Relaxed point defects in La3YO6 (R-3)

Each is one defect in a periodic cell, named by the atoms that it adds and removes. Nearby atoms may have rearranged, and its site needn't be the most stable one. Unless it was free, the lattice is the bulk crystal's, which may come from another functional.

One interstitial Ni atom (La18NiO36Y6, charge +2, atomic moments summing to 1.9 μB), loosely relaxed in r2SCAN:
61
Lattice="5.0726 -8.7861 0 -5.0726 -8.7861 0 0 0 -11.7856" pbc="T T T"
Y 5.068 -8.784 -11.692
O -1.295 -13.284 -10.973
O 1.936 -12.109 -11.019
O -0.647 -9.866 -11.012
La 1.057 -8.175 -10.332
La -2.531 -5.633 -10.338
La 1.482 -3.828 -10.33
O 3.48 -8.56 -9.997
O -4.054 -7.566 -9.978
O 0.576 -1.545 -10.019
Y -0.01 -11.753 -9.895
La 3.333 -11.003 -9.393
La -2.303 -9.199 -9.387
O -0.738 -4.332 -9.357
La -1.03 -15.046 -9.298
O -0.973 -7.277 -9.347
O 1.708 -6.026 -9.327
O 1.161 -10.144 -8.752
O 0.81 -13.553 -8.733
O -1.97 -11.512 -8.745
Ni 0.037 -0.137 -8.588
Y -0.008 -5.859 -7.856
O 3.953 -10.08 -7.275
O -3.405 -9.092 -7.272
O -0.73 -15.735 -7.036
La 1.56 -9.657 -6.459
La 0.981 -14.042 -6.41
La -2.554 -11.367 -6.443
O 0.662 -7.458 -6.409
O -1.723 -5.611 -6.4
O 1.059 -4.457 -6.423
Y -0.013 -17.536 -5.728
O 1.772 -11.888 -5.455
O -0.702 -10.06 -5.473
O -1.078 -13.078 -5.442
La 2.508 -6.173 -5.383
La -0.952 -3.539 -5.353
La -1.508 -7.82 -5.347
O 3.055 -8.518 -4.759
O -3.79 -7.192 -4.76
O 0.741 -1.863 -4.762
Y -0.005 -11.684 -4.003
O -1.211 -7.449 -3.08
O 2.024 -6.121 -3.066
O -0.752 -3.992 -3.085
O 0.652 -13.347 -2.574
O -1.736 -11.445 -2.545
O 1.099 -10.332 -2.538
La 2.582 -8.447 -2.439
La -3.528 -6.789 -2.43
La 0.972 -2.315 -2.421
Y 0.02 -5.855 -1.954
La -1.54 -13.685 -1.501
La 2.483 -12.09 -1.515
La -0.914 -9.383 -1.502
O -0.635 -15.946 -1.307
O 3.987 -10.175 -1.282
O -3.321 -9.03 -1.268
O -2.017 -5.646 -0.862
O 1.22 -4.214 -0.857
O 0.828 -7.717 -0.847

One interstitial Ni atom (La18NiO36Y6, charge +4), loosely relaxed in r2SCAN:
61
Lattice="5.0726 -8.7861 0 -5.0726 -8.7861 0 0 0 -11.7856" pbc="T T T"
Y 0.001 0 -11.693
O -1.314 -13.203 -11.012
O 1.944 -12.11 -11.013
O -0.627 -9.834 -11.015
La 1.053 -8.154 -10.327
La -2.519 -5.621 -10.327
La 1.461 -3.798 -10.329
Y 0.001 -11.716 -9.914
O 3.581 -8.517 -9.826
O -4.096 -7.625 -9.822
O 0.517 -1.424 -9.824
La -1.05 -14.929 -9.376
La 3.31 -11.013 -9.387
La -2.259 -9.203 -9.385
O -0.949 -7.275 -9.355
O -0.755 -4.33 -9.351
O 1.701 -5.967 -9.35
O 0.811 -13.527 -8.761
O -1.976 -11.512 -8.765
O 1.167 -10.11 -8.763
Ni -5.07 -8.787 -8.554
Y -0.001 -5.859 -7.846
O -0.449 -16.093 -7.385
O 4.017 -9.921 -7.387
O -3.562 -9.134 -7.387
La 1.028 -14.074 -6.466
La -2.558 -11.42 -6.472
La 1.534 -9.645 -6.468
O 0.669 -7.456 -6.391
O -1.718 -5.641 -6.391
O 1.05 -4.482 -6.388
Y 0.001 -0.002 -5.663
O -1.063 -13.163 -5.544
O 1.786 -11.913 -5.532
O -0.719 -10.078 -5.54
La -1.474 -7.818 -5.288
La 2.434 -6.158 -5.283
La -0.956 -3.605 -5.285
O 3.065 -8.473 -4.781
O -3.792 -7.204 -4.779
O 0.735 -1.9 -4.78
Y 0 -11.716 -4.05
O -1.218 -7.448 -3.045
O 1.988 -6.117 -3.042
O -0.765 -4.007 -3.042
O 0.644 -13.356 -2.603
O -1.743 -11.454 -2.605
O 1.102 -10.341 -2.602
La 2.569 -8.459 -2.421
La -3.539 -6.782 -2.419
La 0.972 -2.329 -2.418
Y 0.001 -5.859 -1.893
La -1.549 -13.66 -1.508
La 2.461 -12.093 -1.507
La -0.904 -9.403 -1.51
O -0.639 -15.931 -1.224
O 3.969 -10.163 -1.219
O -3.324 -9.054 -1.214
O 0.85 -7.738 -0.835
O -2.048 -5.656 -0.835
O 1.206 -4.188 -0.835

One interstitial Ni atom (La18NiO36Y6), loosely relaxed in r2SCAN:
61
Lattice="5.0726 -8.7861 0 -5.0726 -8.7861 0 0 0 -11.7856" pbc="T T T"
O -1.222 -13.301 -10.913
O 1.971 -11.986 -10.936
O -0.777 -9.835 -10.917
O 3.336 -8.465 -10.379
O 0.69 -1.588 -10.416
La 0.944 -8.161 -10.322
O -4.01 -7.364 -10.317
La -2.516 -5.513 -10.286
La 1.572 -3.829 -10.268
Y -0.009 -11.698 -9.801
La 3.482 -10.716 -9.466
La -0.969 -15.207 -9.288
La -2.588 -9.116 -9.306
O -1.095 -7.23 -9.31
O 1.72 -6.09 -9.277
O -0.642 -4.178 -9.228
O 0.776 -13.56 -8.679
O -1.963 -11.41 -8.685
O 1.235 -10.08 -8.724
Y -0.026 -5.908 -7.83
Ni -0.005 -3.136 -7.568
O 3.938 -10.398 -7.108
O -0.748 -15.713 -6.979
O -3.026 -9.026 -6.964
O 1.091 -4.465 -6.49
La 0.972 -14.063 -6.368
La -2.499 -11.361 -6.356
La 1.568 -9.73 -6.4
O 0.688 -7.498 -6.401
O -1.724 -5.664 -6.328
Y -5.031 -8.81 -5.869
O -0.601 -10.091 -5.368
La -1.514 -7.878 -5.353
La 2.527 -6.2 -5.401
O -1.056 -13.115 -5.345
O 1.753 -11.948 -5.347
La -0.987 -3.554 -5.245
O 3.082 -8.54 -4.802
O -3.832 -7.199 -4.758
O 0.773 -1.835 -4.666
Y 0.008 -11.712 -3.915
O 1.995 -6.131 -3.078
O -1.213 -7.44 -3.044
O -0.757 -3.997 -2.966
O 0.676 -13.325 -2.473
O -1.721 -11.466 -2.463
O 1.081 -10.325 -2.473
La 2.578 -8.454 -2.462
La -3.507 -6.769 -2.455
La 0.972 -2.326 -2.389
Y 0.017 -5.861 -1.908
O -0.647 -15.93 -1.477
La -1.537 -13.71 -1.455
La 2.495 -12.047 -1.449
O 3.987 -10.15 -1.395
La -0.952 -9.367 -1.444
O -3.323 -8.995 -1.437
O 0.79 -7.73 -0.844
O -1.992 -5.585 -0.802
O 1.264 -4.283 -0.798
Y 0.019 -17.51 -0.01

One interstitial Ni atom (La18NiO36Y6, charge -2), loosely relaxed in r2SCAN:
61
Lattice="5.0726 -8.7861 0 -5.0726 -8.7861 0 0 0 -11.7856" pbc="T T T"
O 2.051 -12.007 -10.976
O -1.2 -13.321 -10.91
O -0.751 -9.859 -10.939
O 0.781 -1.648 -10.77
O 3.333 -8.516 -10.385
O -4.029 -7.45 -10.308
La -2.497 -5.596 -10.326
La 0.913 -8.176 -10.245
La 1.578 -3.772 -10.178
Y 0.068 -11.715 -9.846
O -0.696 -4.362 -9.479
La 3.567 -10.784 -9.442
La -0.955 -15.238 -9.293
La -2.687 -9.242 -9.234
O -1.091 -7.278 -9.207
O 1.758 -6.089 -9.206
O 1.311 -10.108 -8.751
O 0.825 -13.608 -8.726
O -1.67 -11.427 -8.592
Y -0.004 -5.77 -7.828
Ni 0.299 -2.187 -7.735
O -0.744 -15.704 -6.992
O 3.692 -10.365 -6.856
O -2.92 -8.907 -6.861
La 0.971 -14.022 -6.39
La -2.527 -11.378 -6.397
La 1.514 -9.715 -6.394
O 0.684 -7.465 -6.448
O -1.728 -5.543 -6.392
O 1.054 -4.554 -6.2
Y -5.034 -8.79 -5.883
La -1.485 -7.806 -5.385
La 2.528 -6.197 -5.37
O -1.043 -13.123 -5.329
O 1.716 -11.959 -5.291
O -0.629 -10.047 -5.291
La -0.958 -3.477 -5.304
O -3.839 -7.113 -4.784
O 3.059 -8.495 -4.738
O 0.731 -1.789 -4.636
Y -0.034 -11.694 -3.904
O -1.209 -7.416 -3.049
O 1.98 -6.117 -3.042
O -0.776 -3.98 -2.994
La -3.528 -6.743 -2.498
O 0.64 -13.298 -2.443
O -1.754 -11.455 -2.43
O 1.036 -10.31 -2.441
La 2.53 -8.435 -2.449
La 0.942 -2.322 -2.356
Y 0.004 -5.841 -1.905
O -0.672 -15.902 -1.501
La 2.489 -12.036 -1.476
O 3.947 -10.118 -1.466
O -3.352 -8.938 -1.53
La -1.571 -13.691 -1.425
La -0.986 -9.339 -1.432
O -2.026 -5.599 -0.863
O 0.742 -7.703 -0.789
O 1.24 -4.286 -0.801
Y -0.002 -17.501 -0.049

One interstitial Ni atom (La18NiO36Y6, charge -1, atomic moments summing to 0.6 μB), loosely relaxed in r2SCAN:
61
Lattice="5.0726 -8.7861 0 -5.0726 -8.7861 0 0 0 -11.7856" pbc="T T T"
O -1.206 -13.291 -10.91
O 2.026 -11.98 -10.947
O -0.755 -9.83 -10.933
O 0.739 -1.593 -10.566
O 3.35 -8.462 -10.378
La 0.943 -8.155 -10.298
O -4.009 -7.383 -10.312
La -2.5 -5.523 -10.288
La 1.579 -3.794 -10.211
Y 0.043 -11.69 -9.822
La 3.541 -10.711 -9.431
La -0.96 -15.202 -9.297
La -2.608 -9.149 -9.285
O -1.091 -7.245 -9.283
O -0.699 -4.22 -9.254
O 1.734 -6.088 -9.248
O 0.792 -13.569 -8.691
O -1.824 -11.38 -8.675
O 1.272 -10.069 -8.736
Y -0.018 -5.859 -7.813
Ni 0.111 -3.063 -7.686
O -0.747 -15.745 -7.001
O 3.814 -10.453 -6.989
O -2.99 -8.975 -6.941
La 0.97 -14.074 -6.37
La -2.522 -11.389 -6.408
La 1.549 -9.75 -6.392
O 0.682 -7.505 -6.409
O -1.743 -5.656 -6.343
O 1.042 -4.517 -6.32
Y 0.036 -0.063 -5.89
La -1.515 -7.871 -5.364
La 2.522 -6.216 -5.383
O -1.06 -13.14 -5.345
O 1.718 -11.981 -5.322
O -0.619 -10.087 -5.339
La -0.983 -3.532 -5.289
O 3.074 -8.544 -4.786
O -3.858 -7.199 -4.766
O 0.77 -1.828 -4.659
Y -0.022 -11.718 -3.918
O 1.989 -6.135 -3.066
O -1.217 -7.432 -3.043
O -0.768 -3.991 -2.974
O 0.66 -13.316 -2.456
O 1.061 -10.324 -2.47
La 2.564 -8.453 -2.464
La -3.52 -6.758 -2.48
O -1.738 -11.469 -2.446
La 0.956 -2.329 -2.382
Y 0.01 -5.852 -1.906
O -0.658 -15.917 -1.491
La 2.499 -12.044 -1.461
O -3.334 -8.97 -1.483
La -1.555 -13.704 -1.436
O 3.974 -10.131 -1.427
La -0.965 -9.358 -1.448
O 0.779 -7.726 -0.831
O -2.003 -5.588 -0.817
O 1.251 -4.292 -0.798
Y 0.019 -17.498 -0.031

One interstitial Ni atom (La18NiO36Y6, charge +1, atomic moments summing to 1 μB), loosely relaxed in r2SCAN:
61
Lattice="5.0726 -8.7861 0 -5.0726 -8.7861 0 0 0 -11.7856" pbc="T T T"
O -1.232 -13.289 -10.91
O 1.974 -11.986 -10.918
O -0.791 -9.828 -10.911
O 3.321 -8.456 -10.42
O 0.681 -1.581 -10.401
La 0.925 -8.144 -10.334
O -4.01 -7.359 -10.32
La -2.53 -5.522 -10.264
La 1.571 -3.829 -10.286
Y -0.02 -11.691 -9.796
La 3.45 -10.667 -9.538
La -0.983 -15.211 -9.303
La -2.592 -9.115 -9.3
O -1.105 -7.211 -9.299
O 1.705 -6.081 -9.29
O -0.629 -4.12 -9.113
O 0.756 -13.563 -8.678
O -1.981 -11.418 -8.68
O 1.24 -10.066 -8.734
Y -0.015 -5.933 -7.826
Ni -0.032 -3.075 -7.547
O 3.961 -10.375 -7.169
O -0.748 -15.717 -6.979
O -3.021 -9.06 -6.949
O 1.067 -4.396 -6.555
La 0.967 -14.076 -6.38
La 1.581 -9.723 -6.413
O 0.7 -7.484 -6.387
La -2.412 -11.359 -6.343
O -1.703 -5.657 -6.304
Y -5.025 -8.8 -5.856
O 1.771 -11.95 -5.351
O -0.57 -10.092 -5.372
La 2.538 -6.217 -5.391
O -1.042 -13.122 -5.348
La -1.512 -7.882 -5.335
La -1.037 -3.636 -5.142
O 3.088 -8.544 -4.812
O -3.825 -7.215 -4.761
O 0.737 -1.924 -4.756
Y 0.03 -11.715 -3.903
O 1.991 -6.131 -3.082
O -1.211 -7.438 -3.04
O -0.77 -4.02 -2.934
O 0.686 -13.323 -2.47
O -1.726 -11.47 -2.491
O 1.086 -10.332 -2.466
La 2.584 -8.461 -2.462
La -3.501 -6.764 -2.457
La 0.975 -2.33 -2.414
Y 0.019 -5.879 -1.881
O -0.642 -15.929 -1.489
La -1.536 -13.711 -1.455
O -3.326 -9.01 -1.465
La 2.494 -12.045 -1.426
O 3.998 -10.161 -1.392
La -0.955 -9.38 -1.448
O 0.794 -7.744 -0.85
O -1.991 -5.589 -0.773
O 1.262 -4.265 -0.807
Y 0.034 -17.503 -0.03

One interstitial Ni atom (La18NiO36Y6, charge +3, atomic moments summing to 1 μB), loosely relaxed in r2SCAN:
61
Lattice="5.0726 -8.7861 0 -5.0726 -8.7861 0 0 0 -11.7856" pbc="T T T"
Y 0.001 -17.562 -11.7
O -1.326 -13.202 -11.013
O 1.923 -12.089 -11.008
O -0.688 -9.828 -10.997
La 1.014 -8.142 -10.357
La -2.532 -5.599 -10.309
La 1.454 -3.771 -10.319
O 3.419 -8.491 -10.099
Y -0.023 -11.711 -9.901
O -4.101 -7.601 -9.846
O 0.537 -1.401 -9.829
La -1.078 -14.975 -9.419
La 3.311 -10.935 -9.425
O 1.683 -5.949 -9.355
La -2.274 -9.177 -9.282
O -0.99 -7.231 -9.339
O -0.762 -4.282 -9.34
O 0.768 -13.53 -8.77
O -1.99 -11.517 -8.734
O 1.154 -10.106 -8.749
Ni 0.015 -17.542 -8.559
Y -0.003 -5.843 -7.85
O -0.434 -16.071 -7.385
O 4.058 -9.916 -7.396
O -3.192 -9.097 -7.099
La 1.009 -14.088 -6.483
La 1.553 -9.655 -6.451
La -2.527 -11.413 -6.421
O 0.669 -7.469 -6.414
O -1.729 -5.645 -6.409
O 1.056 -4.497 -6.37
Y -5.023 -8.798 -5.692
O -1.04 -13.189 -5.49
O 1.796 -11.925 -5.514
O -0.65 -10.102 -5.476
La -1.523 -7.868 -5.365
La 2.447 -6.182 -5.296
La -0.957 -3.619 -5.294
O 3.087 -8.488 -4.785
O -3.825 -7.172 -4.769
O 0.713 -1.923 -4.761
Y 0.03 -11.736 -4.025
O -1.24 -7.465 -3.07
O 1.985 -6.129 -3.055
O -0.777 -4.027 -3.049
O 0.65 -13.355 -2.555
O -1.742 -11.472 -2.603
O 1.113 -10.354 -2.571
La 2.579 -8.471 -2.425
La -3.534 -6.791 -2.437
La 0.962 -2.34 -2.418
Y -0.013 -5.881 -1.916
La -1.557 -13.672 -1.51
La 2.47 -12.102 -1.492
La -0.929 -9.408 -1.518
O -0.64 -15.934 -1.265
O -3.336 -9.057 -1.282
O 3.99 -10.183 -1.242
O 0.823 -7.753 -0.873
O -2.038 -5.661 -0.823
O 1.196 -4.207 -0.836

One interstitial Ag atom (AgLa18O36Y6, charge +1), loosely relaxed in r2SCAN:
61
Lattice="5.0726 -8.7861 0 -5.0726 -8.7861 0 0 0 -11.7856" pbc="T T T"
O -1.253 -13.299 -10.973
O 1.905 -11.984 -10.962
O -0.827 -9.831 -10.929
La 1.549 -3.889 -10.453
O 3.292 -8.496 -10.422
La 0.895 -8.138 -10.358
O -4.019 -7.391 -10.307
La -2.533 -5.528 -10.316
O 0.639 -1.615 -10.319
Y -0.084 -11.708 -9.818
La 3.332 -10.71 -9.55
La -0.986 -15.218 -9.318
La -2.571 -9.106 -9.297
O -1.094 -7.207 -9.286
O 1.709 -6.063 -9.35
O -0.688 -4.197 -9.339
O 0.736 -13.556 -8.724
O 1.175 -10.083 -8.747
O -2.068 -11.448 -8.648
Y 0.012 -5.843 -7.872
Ag 0.513 -2.684 -7.925
O 3.872 -10.32 -7.105
O -0.735 -15.691 -7.005
O -2.989 -9.044 -6.949
La 0.998 -14.028 -6.416
La 1.595 -9.678 -6.42
O 0.717 -7.434 -6.439
O -1.685 -5.576 -6.396
O 1.126 -4.416 -6.44
La -2.312 -11.327 -6.203
Y -5.016 -8.754 -5.881
O 1.794 -11.918 -5.384
La -1.485 -7.807 -5.398
La 2.556 -6.185 -5.407
O -0.983 -13.105 -5.318
O -0.531 -10.035 -5.319
La -0.957 -3.519 -5.323
O 3.112 -8.516 -4.794
O -3.798 -7.16 -4.797
O 0.802 -1.853 -4.778
Y 0.115 -11.699 -3.894
O -1.213 -7.447 -3.086
O 2.026 -6.145 -3.098
O -0.751 -3.996 -3.069
O 0.715 -13.329 -2.478
O -1.703 -11.459 -2.548
La 2.605 -8.458 -2.452
La -3.495 -6.78 -2.473
La 0.985 -2.315 -2.467
O 1.128 -10.335 -2.441
Y 0.02 -5.871 -1.982
O -0.623 -15.943 -1.468
La -1.505 -13.714 -1.532
La 2.546 -12.061 -1.46
La -0.946 -9.377 -1.479
O 4.031 -10.183 -1.389
O -3.316 -9.02 -1.445
O 0.774 -7.719 -0.875
O 1.265 -4.255 -0.926
O -1.965 -5.591 -0.837
Y -5.036 -8.751 -0.009

One interstitial Ag atom (AgLa18O36Y6, charge +3), loosely relaxed in r2SCAN:
61
Lattice="5.0726 -8.7861 0 -5.0726 -8.7861 0 0 0 -11.7856" pbc="T T T"
Y -0.007 -0.024 -11.764
O -1.263 -13.313 -10.967
O 1.967 -12.134 -11.012
O -0.632 -9.898 -11.01
La 1.483 -3.894 -10.389
O 0.623 -1.714 -10.372
La 1.031 -8.196 -10.316
La -2.53 -5.665 -10.33
Y 0.025 -11.77 -9.889
O 3.527 -8.547 -9.929
O -4.1 -7.598 -9.926
La 3.382 -11.054 -9.478
La -2.322 -9.295 -9.506
O -0.768 -4.379 -9.374
O -0.997 -7.346 -9.349
O 1.684 -6.082 -9.305
La -1.079 -14.942 -9.209
O -1.966 -11.512 -8.755
O 1.232 -10.175 -8.783
O 0.818 -13.563 -8.717
Ag -0.011 -0.018 -8.532
Y -0.03 -5.874 -7.847
O 3.986 -10.03 -7.283
O -3.475 -9.069 -7.302
O -0.779 -15.604 -6.899
La 1.524 -9.657 -6.479
La 0.98 -14.001 -6.372
La -2.551 -11.389 -6.434
O 0.66 -7.456 -6.407
O -1.719 -5.603 -6.369
O 1.033 -4.441 -6.44
Y -0.038 -17.48 -5.621
O 1.786 -11.85 -5.455
O -0.709 -10.043 -5.506
O -1.105 -13.022 -5.424
La 2.483 -6.131 -5.362
La -1.477 -7.8 -5.312
La -0.949 -3.538 -5.31
O 3.023 -8.52 -4.767
O 0.741 -1.835 -4.764
O -3.764 -7.184 -4.748
Y -0.006 -11.655 -3.998
O -1.184 -7.445 -3.066
O -0.744 -4.004 -3.068
O 2.023 -6.13 -3.043
O 0.673 -13.332 -2.597
O -1.733 -11.429 -2.543
O 1.082 -10.323 -2.523
La 2.574 -8.455 -2.441
La -3.517 -6.78 -2.418
La 0.988 -2.322 -2.419
Y 0.032 -5.861 -1.927
La -1.513 -13.69 -1.524
La 2.485 -12.08 -1.535
La -0.912 -9.376 -1.503
O -0.625 -15.941 -1.334
O 3.967 -10.163 -1.318
O -3.311 -9 -1.275
O 1.253 -4.234 -0.893
O 0.834 -7.723 -0.816
O -2.019 -5.642 -0.84

One interstitial Ag atom (AgLa18O36Y6, charge -1), loosely relaxed in r2SCAN:
61
Lattice="5.0726 -8.7861 0 -5.0726 -8.7861 0 0 0 -11.7856" pbc="T T T"
O -1.237 -13.326 -10.956
O 1.969 -12.001 -10.995
O -0.814 -9.851 -10.952
O 0.726 -1.66 -10.622
O 3.305 -8.533 -10.436
La 1.545 -3.86 -10.385
La 0.878 -8.159 -10.298
O -4.041 -7.472 -10.288
La -2.535 -5.602 -10.345
Y -0.015 -11.725 -9.852
O -0.737 -4.37 -9.592
La 3.404 -10.743 -9.55
La -0.976 -15.243 -9.319
O 1.736 -6.088 -9.291
La -2.604 -9.209 -9.248
O -1.099 -7.276 -9.218
O 1.245 -10.097 -8.804
O 0.772 -13.601 -8.748
O -1.71 -11.362 -8.534
Y 0.03 -5.76 -7.853
Ag 0.425 -2.7 -7.876
O -0.733 -15.717 -7.028
O 3.651 -10.239 -6.995
O -2.955 -8.976 -6.899
O 0.681 -7.471 -6.489
La 0.98 -14.036 -6.421
La 1.516 -9.704 -6.434
O -1.718 -5.539 -6.44
La -2.373 -11.401 -6.251
O 1.089 -4.621 -6.089
Y -5.054 -8.806 -5.912
La -1.494 -7.801 -5.432
La 2.55 -6.232 -5.362
O -0.99 -13.147 -5.298
O 1.739 -11.955 -5.341
O -0.621 -10.05 -5.255
La -0.978 -3.501 -5.311
O -3.835 -7.142 -4.821
O 3.087 -8.542 -4.733
O 0.754 -1.835 -4.729
Y 0.058 -11.714 -3.889
O -1.212 -7.447 -3.098
O 2.012 -6.171 -3.039
O -0.771 -4 -3.042
O 0.677 -13.332 -2.453
O -1.732 -11.483 -2.491
La -3.513 -6.78 -2.526
O 1.078 -10.345 -2.422
La 2.572 -8.477 -2.435
La 0.965 -2.337 -2.433
Y 0.003 -5.881 -1.971
O -0.636 -15.934 -1.494
La -1.542 -13.725 -1.494
La 2.525 -12.072 -1.479
La -0.978 -9.369 -1.475
O -3.337 -8.99 -1.525
O 3.998 -10.174 -1.445
O -2.012 -5.627 -0.884
O 1.236 -4.294 -0.896
O 0.729 -7.724 -0.833
Y -5.035 -8.753 -0.045

One interstitial Ag atom (AgLa18O36Y6, atomic moments summing to 0.7 μB), loosely relaxed in r2SCAN:
61
Lattice="5.0726 -8.7861 0 -5.0726 -8.7861 0 0 0 -11.7856" pbc="T T T"
O -1.241 -13.317 -10.961
O 1.956 -11.994 -10.976
O -0.82 -9.843 -10.943
O 0.682 -1.641 -10.511
O 3.298 -8.506 -10.439
La 1.56 -3.862 -10.39
La 0.884 -8.155 -10.332
O -4.03 -7.43 -10.303
La -2.534 -5.563 -10.317
Y -0.037 -11.715 -9.84
La 3.377 -10.71 -9.56
O -0.726 -4.265 -9.393
La -0.982 -15.234 -9.321
La -2.606 -9.176 -9.268
O -1.107 -7.252 -9.259
O 1.713 -6.08 -9.317
O 1.218 -10.087 -8.779
O 0.756 -13.585 -8.735
O -1.857 -11.415 -8.614
Y 0.007 -5.849 -7.853
Ag 0.39 -2.749 -7.86
O -0.742 -15.722 -7.018
O 3.737 -10.317 -7.041
O -2.958 -8.997 -6.915
O 0.693 -7.479 -6.455
La 0.978 -14.054 -6.418
La 1.552 -9.712 -6.419
O -1.71 -5.581 -6.4
La -2.356 -11.366 -6.269
O 1.093 -4.54 -6.283
Y -5.037 -8.8 -5.899
O 1.759 -11.961 -5.35
La -1.495 -7.825 -5.399
La 2.543 -6.217 -5.387
O -1 -13.135 -5.32
O -0.586 -10.063 -5.292
La -0.98 -3.541 -5.284
O 3.092 -8.542 -4.774
O -3.829 -7.169 -4.802
O 0.764 -1.861 -4.747
Y 0.067 -11.721 -3.894
O -1.217 -7.45 -3.078
O 2.007 -6.16 -3.071
O -0.768 -4.01 -3.035
O 0.688 -13.337 -2.462
O -1.725 -11.483 -2.51
La 2.581 -8.475 -2.454
La -3.509 -6.783 -2.496
O 1.093 -10.348 -2.438
La 0.972 -2.335 -2.444
Y 0.009 -5.884 -1.958
O -0.638 -15.944 -1.495
La -1.532 -13.729 -1.505
La 2.525 -12.071 -1.468
La -0.967 -9.382 -1.474
O -3.332 -9.01 -1.498
O 4.004 -10.178 -1.427
O 0.753 -7.734 -0.856
O 1.247 -4.285 -0.886
O -1.99 -5.612 -0.844
Y -5.037 -8.748 -0.039

One interstitial Ag atom (AgLa18O36Y6, charge +2, atomic moments summing to 0.9 μB), loosely relaxed in r2SCAN:
61
Lattice="5.0726 -8.7861 0 -5.0726 -8.7861 0 0 0 -11.7856" pbc="T T T"
Y 0.014 -17.544 -11.761
O -1.281 -13.311 -10.98
O 1.839 -11.998 -10.966
O -0.845 -9.843 -10.907
La 1.519 -3.961 -10.514
O 3.283 -8.528 -10.377
La 0.905 -8.157 -10.369
O -4.018 -7.415 -10.276
La -2.562 -5.533 -10.341
O 0.608 -1.626 -10.137
Y -0.106 -11.733 -9.836
La 3.274 -10.76 -9.528
O 1.696 -6.07 -9.371
O -0.711 -4.206 -9.374
La -0.993 -15.233 -9.313
La -2.53 -9.061 -9.285
O -1.091 -7.191 -9.308
O 0.708 -13.558 -8.725
O 1.131 -10.115 -8.714
O -2.2 -11.497 -8.62
Ag 0.695 -2.586 -8.046
Y -0.015 -5.825 -7.906
O 3.977 -10.42 -7.144
O -0.734 -15.692 -6.999
O -2.953 -9.031 -6.93
O 1.068 -4.252 -6.58
La 0.999 -14.01 -6.419
La 1.594 -9.652 -6.419
O 0.74 -7.375 -6.439
O -1.681 -5.553 -6.403
La -2.293 -11.273 -6.092
Y -4.986 -8.732 -5.876
O 1.792 -11.885 -5.419
La -1.463 -7.756 -5.38
La 2.577 -6.196 -5.416
O -0.988 -13.098 -5.315
O -0.479 -9.992 -5.305
La -0.967 -3.492 -5.336
O 3.131 -8.513 -4.817
O -3.79 -7.154 -4.796
O 0.822 -1.829 -4.771
Y 0.147 -11.7 -3.887
O -1.225 -7.468 -3.069
O 2.037 -6.166 -3.121
O -0.748 -3.995 -3.079
O -1.703 -11.456 -2.586
O 0.72 -13.345 -2.487
La -3.497 -6.804 -2.457
La 0.975 -2.312 -2.463
O 1.144 -10.343 -2.435
La 2.606 -8.468 -2.448
Y 0.018 -5.883 -2.007
La -1.499 -13.721 -1.559
La 2.551 -12.075 -1.46
La -0.948 -9.395 -1.473
O -0.627 -15.967 -1.426
O -3.32 -9.046 -1.38
O 4.037 -10.204 -1.336
O 1.269 -4.266 -0.968
O 0.782 -7.729 -0.882
O -1.962 -5.599 -0.845

One interstitial F atom (FLa18O36Y6, charge -1), loosely relaxed in r2SCAN:
61
Lattice="5.0726 -8.7861 0 -5.0726 -8.7861 0 0 0 -11.7856" pbc="T T T"
O -1.217 -13.32 -10.928
O 2.002 -11.967 -10.926
O -0.782 -9.86 -10.926
O 3.281 -8.563 -10.514
O -3.98 -7.346 -10.512
O 0.699 -1.667 -10.509
La 0.938 -8.211 -10.317
La -2.502 -5.494 -10.313
La 1.57 -3.873 -10.314
Y 0.002 -11.715 -9.811
La -0.932 -15.351 -9.295
La 3.607 -10.707 -9.294
La -2.677 -9.088 -9.301
O -1.112 -7.234 -9.29
O 1.753 -6.14 -9.288
O -0.631 -4.204 -9.29
O 0.749 -13.613 -8.703
O -2.015 -11.414 -8.701
O 1.266 -10.119 -8.7
F -5.071 -8.787 -8.398
Y 0.003 -5.858 -7.864
O -0.829 -15.561 -6.917
O 3.747 -10.513 -6.916
O -2.911 -9.075 -6.918
La 0.953 -14.029 -6.359
La -2.48 -11.385 -6.355
La 1.532 -9.736 -6.359
O 0.661 -7.481 -6.42
O -1.737 -5.619 -6.426
O 1.075 -4.474 -6.419
Y -5.069 -8.788 -6.058
La -1.53 -7.852 -5.387
La 2.493 -6.182 -5.391
La -0.964 -3.539 -5.387
O -1.084 -13.076 -5.307
O 1.723 -11.977 -5.303
O -0.631 -10.095 -5.31
O 3.077 -8.523 -4.818
O -3.847 -7.19 -4.818
O 0.771 -1.861 -4.816
Y 0.001 -11.715 -3.882
O -1.229 -7.444 -3.061
O 1.988 -6.136 -3.059
O -0.75 -3.996 -3.056
La 2.561 -8.459 -2.491
La -3.522 -6.781 -2.498
La 0.972 -2.333 -2.492
O 0.669 -13.335 -2.446
O -1.736 -11.49 -2.448
O 1.062 -10.327 -2.443
Y -0.001 -5.861 -1.944
O -0.659 -15.961 -1.535
La 2.517 -12.037 -1.451
O 4.007 -10.17 -1.529
O -3.341 -9.017 -1.524
La -1.54 -13.737 -1.448
La -0.982 -9.375 -1.446
O 0.743 -7.728 -0.847
O -1.99 -5.564 -0.846
O 1.247 -4.282 -0.846
Y 0.002 -0.001 -0.077
